Relaxed crystal structures

LiTi2N3 (C2/c), relaxed in r2SCAN:
{"group": "C2/c", "cell": {"a": 5.232, "b": 8.834, "c": 5.165, "beta": 110.92}, "sites": [["Li", "4e", 0, 0.0799, 0.25], ["Ti", "4e", 0, 0.4101, 0.25], ["Ti", "4e", 0, 0.755, 0.25], ["N", "4d", 0.25, 0.25, 0.5], ["N", "8f", 0.2262, 0.5917, 0.5072]]}
